Relaxed structures: monolayer HfSe2 on Y(0001)

The learned potential PET-MAD placed the sheet on the contact. DFT then relaxed the sheet and the contact's outer planes.

The sheet on a slab of the contact (HfSe2Y4), relaxed in r2SCAN+rVV10:
7
Lattice="3.7545 0 0 -1.8772 3.2515 0 0 0 27.5009" pbc="T T F"
Y 0 2.168 6.944
Y 0 0 9.668
Y 0 2.168 12.496
Y 0.002 0 15.322
Se 1.88 1.085 17.334
Hf 0.002 0.001 19.021
Se 0.002 2.168 20.541

The sheet on a slab of the contact (HfSe2Y5), relaxed in r2SCAN+rVV10:
8
Lattice="3.7545 0 0 -1.8772 3.2515 0 0 0 30.3134" pbc="T T F"
Y 0 0 6.978
Y 0 2.168 9.701
Y 0 0 12.501
Y 0 2.168 15.319
Y 0.002 0.001 18.118
Se 1.879 1.085 20.126
Hf 0.001 0.002 21.813
Se 0.001 2.17 23.334
